Relaxed point defects in LaAu3O6 (P21/m)

Each is one defect in a periodic cell, named by the atoms that it adds and removes. Nearby atoms may have rearranged, and its site needn't be the most stable one. Unless it was free, the lattice is the bulk crystal's, which may come from another functional.

N in place of one O atom (Au24La8NO47, charge +1), loosely relaxed in r2SCAN:
80
Lattice="7.6839 -6.6082 0.0154 7.6839 6.6082 0.0154 0.0232 0 11.2237" pbc="T T T"
Au 3.866 -0.004 0.013
Au 7.732 0.086 0.031
Au 3.851 3.296 0.027
Au 11.532 3.291 0.037
Au 11.514 -0.018 0.052
O 8.896 -5.077 0.202
O 4.959 1.651 0.341
O 8.848 1.724 0.273
O 12.612 1.63 0.368
O 7.351 -3.732 1.93
O 11.176 -3.299 2.024
O 11.149 -0.05 2.034
O 3.486 -0.019 1.985
O 15.074 -0.042 1.978
O 7.405 0.228 2.04
O 7.377 3.319 1.991
O 11.142 3.305 2.006
Au 7.381 -1.778 2.334
La 9.328 -4.98 2.738
La 13.102 1.577 2.808
La 5.452 1.673 2.791
La 9.308 1.652 2.778
Au 8.146 4.953 2.95
Au 4.224 -1.665 2.967
Au 11.945 -1.674 3.005
N 8.631 -2.092 3.989
O 5.104 -3.013 4.122
O 1.348 -0.305 4.079
O 5.121 -0.326 4.123
O 9.036 3.628 4.115
O 12.823 -0.352 4.187
O 5.144 3.613 4.164
O 8.985 -0.892 4.361
O 7.4 -4.825 4.474
O 7.381 1.607 4.56
O 11.035 1.619 4.621
O 3.361 1.663 4.59
Au 7.624 -3.089 5.534
Au 7.748 -6.532 5.573
Au 3.848 -0.003 5.629
Au 3.846 3.298 5.649
Au 7.748 3.311 5.602
Au 7.673 -0.021 5.713
Au 11.541 -0.012 5.678
Au 11.527 3.287 5.654
O 8.16 5.003 6.611
O 4.333 -1.66 6.671
O 11.994 -1.664 6.721
O 8.046 -1.611 6.82
O 6.455 -3.64 7.102
O 2.582 0.323 7.131
O 6.337 0.394 7.144
O 14.13 0.351 7.076
O 6.45 3.016 7.094
O 10.242 -3.626 7.152
O 10.253 0.317 7.163
O 10.262 2.977 7.161
Au 7.333 -4.961 8.247
Au 11.148 1.647 8.324
Au 3.461 1.654 8.298
Au 7.273 1.689 8.3
La 6.102 -1.666 8.523
La 9.975 -1.659 8.533
La 2.276 -1.648 8.474
La 6.133 4.985 8.455
O 8.083 -3.305 9.234
O 0.362 -0.029 9.207
O 4.252 -3.333 9.276
O 4.245 0.019 9.263
O 8.003 0.017 9.278
O 11.901 0.01 9.303
O 4.221 3.288 9.277
O 8.052 3.327 9.255
O 2.793 -1.656 10.916
O 6.551 4.946 10.937
O 10.438 -1.671 10.962
Au 7.775 -3.458 11.187
O 6.692 -1.687 11.152
Au 7.71 3.334 11.23
Au 7.727 6.548 11.203

N in place of one O atom (Au24La8NO47, atomic moments summing to 0.7 μB), loosely relaxed in r2SCAN:
80
Lattice="7.6839 -6.6082 0.0154 7.6839 6.6082 0.0154 0.0232 0 11.2237" pbc="T T T"
Au 3.847 -0.003 0.01
Au 11.525 -0.007 0.033
Au 3.846 3.299 0.01
Au 11.525 3.301 0.032
O 8.767 -4.96 0.288
O 4.956 1.648 0.305
O 8.789 1.647 0.315
O 12.623 1.647 0.346
O 7.313 -3.292 1.969
O 11.176 -3.31 2.002
O 3.493 -0.003 1.986
O 7.331 -0.018 1.977
O 11.175 -0.031 2.009
O 14.996 -0.022 1.985
O 7.332 3.313 1.976
O 11.174 3.326 2.007
La 9.232 -4.961 2.704
La 5.461 1.648 2.725
La 9.274 1.647 2.77
La 13.093 1.645 2.796
Au 8.088 -1.66 2.945
Au 8.089 4.956 2.945
Au 11.93 -1.672 2.984
Au 4.246 -1.642 2.968
O 5.13 -2.975 4.129
O 8.97 -2.999 4.101
O 1.288 -0.313 4.086
O 5.13 -0.3 4.125
O 8.977 -0.336 4.113
O 12.812 -0.34 4.148
O 5.13 3.595 4.126
O 8.977 3.632 4.112
O 7.229 -4.961 4.558
O 7.243 1.648 4.558
O 11.069 1.648 4.577
N 3.372 1.648 4.662
Au 7.698 -3.311 5.608
Au 0.015 -0.004 5.592
Au 3.851 0.021 5.645
Au 7.701 -0.007 5.611
Au 11.531 -0.002 5.642
Au 3.846 3.277 5.643
Au 7.701 3.303 5.61
Au 11.533 3.298 5.641
O 4.315 -1.675 6.69
O 8.164 -1.66 6.66
O 11.992 -1.637 6.71
O 8.165 4.954 6.66
O 6.421 -3.635 7.106
O 2.567 0.318 7.148
O 6.422 0.317 7.109
O 10.249 0.327 7.136
O 14.107 0.32 7.122
O 6.422 2.977 7.108
O 10.252 2.971 7.135
O 10.249 -3.632 7.165
Au 7.303 -4.961 8.273
Au 3.454 1.648 8.31
Au 7.301 1.648 8.276
Au 11.135 1.648 8.307
La 2.284 -1.666 8.473
La 6.12 -1.66 8.458
La 9.968 -1.645 8.489
La 6.12 4.955 8.458
O 8.051 -3.316 9.248
O 0.37 0.005 9.232
O 4.218 -3.325 9.266
O 4.227 0.007 9.263
O 8.06 0.013 9.252
O 11.9 0.013 9.282
O 4.226 3.289 9.264
O 8.061 3.283 9.252
O 2.767 -1.653 10.928
O 10.449 -1.66 10.945
O 6.595 -1.648 10.916
O 6.597 4.943 10.915
Au 7.69 -3.303 11.218
Au 7.708 -0.003 11.225
Au 7.709 3.298 11.225
Au 7.693 6.597 11.218

N in place of one O atom (Au48La16NO95, charge -1), relaxed in r2SCAN:
160
Lattice="-7.6607 0 11.2083 7.707 0 11.2391 -7.6839 13.2163 -0.0154" pbc="T T T"
Au -0.006 0 0.01
O -4.208 6.589 1.965
O -8.063 13.186 1.964
La -6.101 8.261 2.75
La -2.252 1.658 2.761
Au -3.446 4.952 2.943
Au -7.284 11.562 2.941
O -2.57 3.627 4.117
O -6.399 6.286 4.104
O -2.568 6.279 4.116
O -6.395 10.233 4.106
O -10.241 12.893 4.097
O -6.397 12.885 4.111
O -0.468 1.637 4.551
O -4.304 8.254 4.558
Au -3.833 0.001 5.61
Au -3.843 3.3 5.615
Au 0.029 3.294 5.597
Au -7.677 6.608 5.602
Au -3.843 6.605 5.612
Au 0.019 6.605 5.622
Au -7.674 9.913 5.604
Au -3.826 9.9 5.61
Au -7.68 13.215 5.601
O -11.052 11.564 6.644
O -7.214 4.956 6.653
O -3.385 4.954 6.663
O 0.486 4.954 6.673
O -3.351 11.545 6.666
O -7.21 11.564 6.658
O -1.278 0.322 7.116
O 2.595 0.311 7.116
O -5.125 2.979 7.111
O 2.584 2.966 7.124
O -5.12 6.929 7.111
O -1.27 6.922 7.117
O -8.953 9.591 7.101
O -5.111 9.586 7.105
O -1.263 9.583 7.117
O -1.313 2.978 7.164
Au -4.233 1.649 8.27
Au -0.396 1.649 8.289
Au 3.472 1.642 8.287
Au -0.382 8.25 8.281
Au -8.066 8.256 8.263
Au -4.231 8.257 8.275
La -1.555 4.932 8.452
La 2.279 4.948 8.457
La -5.407 4.955 8.473
La -9.237 11.57 8.451
La -5.395 11.563 8.458
La -1.545 11.558 8.474
O -3.467 0.015 9.245
O -7.313 3.299 9.249
O -3.484 3.285 9.247
O -7.301 6.616 9.229
O -3.472 6.621 9.247
O -11.146 9.9 9.23
O -7.3 9.895 9.233
O -3.456 9.892 9.245
O 0.398 -0.001 9.251
O 4.234 0.004 9.265
O 0.388 3.281 9.256
O 4.226 3.283 9.263
O 0.389 6.62 9.256
O 0.387 9.889 9.255
O -1.07 4.95 10.91
O -8.764 4.974 10.911
O -4.911 4.953 10.91
O 2.764 4.951 10.912
O -12.602 11.565 10.889
O -8.759 11.569 10.891
O -4.913 11.559 10.902
O -1.07 11.556 10.912
Au -7.676 3.309 11.228
Au -3.814 3.299 11.222
Au 0.028 3.3 11.228
Au 3.864 3.302 11.234
Au -7.672 6.64 11.213
Au -3.816 6.607 11.221
Au 0.025 6.601 11.226
Au 3.86 6.602 11.23
Au -11.507 9.911 11.203
Au -7.661 9.918 11.207
Au -3.814 9.91 11.22
Au 0.026 9.905 11.229
Au -11.496 13.21 11.208
Au -7.654 13.214 11.208
Au -3.817 13.21 11.222
O -2.717 1.646 11.538
O 1.128 1.648 11.545
O -6.579 1.656 11.526
O -10.416 8.258 11.51
O -6.552 8.278 11.513
O -2.718 8.258 11.537
O 1.122 8.253 11.547
O 4.958 1.648 11.553
O -8.036 3.297 13.203
O -4.147 3.313 13.196
O -0.329 3.317 13.203
O 3.499 3.316 13.207
O -4.166 6.593 13.196
O -0.335 6.59 13.201
O -8.037 6.68 13.177
O -11.862 9.922 13.177
O -8.022 9.938 13.179
O -4.172 9.927 13.192
O -0.335 9.922 13.202
O -11.833 13.187 13.182
O -8.01 13.201 13.184
O -4.183 13.197 13.193
La -2.238 1.647 13.986
La 1.605 1.648 13.988
La -6.086 1.673 13.991
La -9.906 8.237 13.95
La -6.099 8.231 13.968
La -2.244 8.259 13.982
Au -7.239 4.922 14.192
Au -3.407 4.955 14.173
Au 0.426 4.955 14.178
Au -11.079 11.548 14.153
Au -7.253 11.561 14.16
Au -3.414 11.565 14.166
O -2.522 3.627 15.338
O 1.308 3.625 15.344
O -6.359 6.296 15.337
O -2.524 6.289 15.34
O -10.205 10.214 15.323
O -6.374 10.226 15.322
O -2.529 10.236 15.334
O -10.186 12.875 15.318
O -6.368 12.889 15.329
N -6.312 3.614 15.358
O -4.236 1.63 15.781
O -0.425 1.648 15.794
O 3.404 1.65 15.798
O -8.119 8.257 15.775
O -4.267 8.261 15.78
O -0.431 8.261 15.791
Au -3.812 3.303 16.826
Au 0.032 3.302 16.844
Au -3.807 6.609 16.834
Au -7.649 9.906 16.822
Au -3.807 9.912 16.831
Au -11.466 13.198 16.816
Au -7.644 13.213 16.828
O -3.346 4.957 17.888
O -7.181 11.559 17.877
O -1.234 0.32 18.345
O 2.591 0.317 18.344
O -1.242 2.981 18.345
O -5.087 6.935 18.33
O -1.248 6.93 18.337
O -5.085 9.59 18.329
Au -0.356 1.655 19.512
Au -4.201 8.26 19.495
La -1.538 4.958 19.705
La -5.374 11.562 19.686
O 0.41 0.017 20.484
O -3.439 6.623 20.467
